Relaxed point defects in C3Si2Be2 (P42/nmc)

Each is one defect in a periodic cell, named by the atoms that it adds and removes. Nearby atoms may have rearranged, and its site needn't be the most stable one. Unless it was free, the lattice is the bulk crystal's, which may come from another functional.

One Si vacancy (Be40C60Si39), relaxed in r2SCAN:
139
Lattice="-9.1763 -3.0588 0 -3.0588 9.1763 0 3.0588 -12.2351 -13.1856" pbc="T T T"
C -6.126 -9.167 -13.176
C 0.005 -6.128 -13.176
Si -6.128 -10.746 -12.131
Si -3.082 -10.723 -12.104
Si -0.021 -10.717 -12.114
Si 0.001 -7.667 -12.1
Si -6.121 -7.629 -12.1
Si -3.059 -7.648 -12.106
Si -6.097 -4.577 -12.114
Si -3.036 -4.571 -12.104
Si 0.009 -4.549 -12.13
Be -6.117 -13.764 -12.044
C -4.622 -10.726 -10.95
C -1.586 -10.717 -10.969
C -1.533 -7.658 -10.955
C -4.586 -7.638 -10.955
C -7.533 -4.578 -11.013
C -4.534 -4.578 -10.97
C -1.645 -1.542 -11.014
C 1.534 -7.676 -10.947
C -7.654 -7.62 -10.947
C -1.497 -4.57 -10.95
Be 1.799 -9.314 -10.139
Be -7.648 -9.178 -10.062
Be -7.917 -5.983 -10.139
Be -7.879 -3.173 -10.104
Be -1.297 -2.945 -10.105
Be -4.603 -9.169 -10.048
Be -1.518 -9.206 -10.037
Be -4.602 -6.089 -10.038
Be -1.517 -6.127 -10.048
Be -4.589 -3.059 -10.023
Be -6.121 -10.682 -9.758
Be -6.211 -4.586 -9.76
Be 0.001 -4.613 -9.756
Be -2.969 -1.535 -9.76
Be -3.098 -10.748 -9.742
Be 0.049 -7.705 -9.728
Be -6.169 -7.59 -9.727
Be -3.06 -7.648 -9.727
Be -3.023 -4.548 -9.741
C -6.126 -9.16 -8.825
C -3.081 -9.187 -8.819
C -6.066 -6.106 -8.787
C -3.039 -6.11 -8.819
C 0.007 -6.138 -8.824
C -6.094 -3.064 -8.785
C -3.087 -3.053 -8.784
C 0.004 -3.095 -8.807
C -9.183 -3.025 -8.807
C -3.113 -0.014 -8.786
Si -7.647 -9.178 -7.675
Si -4.593 -9.179 -7.673
Si -7.632 -6.108 -7.718
Si -4.57 -6.108 -7.661
Si -1.527 -6.118 -7.674
Si -7.647 -3.068 -7.709
Si -1.533 -3.051 -7.71
Si -4.61 -0.012 -7.66
Si -1.546 -0.011 -7.717
Si -4.591 -3.059 -7.649
C -4.581 -7.651 -6.583
C -7.639 -7.643 -6.599
C -7.65 -4.591 -6.599
C -4.579 -4.591 -6.563
C -1.525 -4.585 -6.594
C -7.654 -1.535 -6.591
C -4.603 -1.528 -6.56
C -1.531 -1.528 -6.599
C -4.596 1.53 -6.582
C -1.537 1.523 -6.597
Si -6.124 -4.593 -5.505
Si -3.05 -4.586 -5.5
Si 0.006 -4.583 -5.512
Si -9.183 -1.538 -5.506
Si -6.132 -1.534 -5.493
Si -3.057 -1.527 -5.505
Si -0.002 -1.529 -5.516
Si -9.176 1.527 -5.504
Si -6.119 1.528 -5.493
Si -3.059 1.528 -5.504
C -6.119 -6.121 -4.365
C -9.179 -3.063 -4.362
C -6.127 -3.065 -4.358
C -3.058 -3.058 -4.363
C -0.001 -3.059 -4.37
C -9.178 -0.003 -4.362
C -6.123 0 -4.353
C -3.056 0.001 -4.359
C -6.114 3.06 -4.36
C -3.055 3.062 -4.367
Be -4.592 -3.056 -3.478
Be -1.53 -3.054 -3.474
Be -4.588 -0.002 -3.477
Be -1.528 -0.003 -3.451
Be -10.708 3.057 -3.471
Be -7.647 3.054 -3.473
Be -4.584 3.052 -3.476
Be -1.529 3.061 -3.454
Be -7.652 -3.063 -3.449
Be -7.651 0.002 -3.449
Be -6.12 -4.587 -3.116
Be -9.177 -1.529 -3.118
Be -6.125 -1.531 -3.11
Be -3.056 -1.535 -3.118
Be 0.001 -1.534 -3.12
Be -9.181 1.536 -3.112
Be -6.121 1.53 -3.11
Be -3.053 1.528 -3.115
Be -6.118 4.586 -3.118
Be -3.06 4.588 -3.12
C -7.645 -4.593 -2.236
C -7.651 -1.531 -2.235
C -4.589 -1.535 -2.243
C -1.529 -1.536 -2.239
C -10.713 1.532 -2.237
C -7.65 1.535 -2.237
C -4.586 1.534 -2.242
C -1.528 1.53 -2.236
C -7.646 4.586 -2.236
C -4.591 4.59 -2.236
Si -7.672 -3.043 -1.056
Si -7.683 -0.016 -1.058
Si -4.588 0 -1.1
Si -1.495 0.015 -1.059
Si -1.507 3.043 -1.057
Si -10.708 3.058 -1.088
Si -7.66 3.054 -1.088
Si -4.596 3.06 -1.091
Si -7.639 6.116 -1.091
Si -4.577 6.122 -1.088
C -9.172 -3.06 -0.006
C -9.183 0 -0.006
C -6.111 0.007 -0.032
C -3.066 -0.008 -0.031
C -6.133 3.056 -0.004
C -3.079 3.058 -0.017
C -9.157 6.117 -0.018
C -6.104 6.119 -0.004
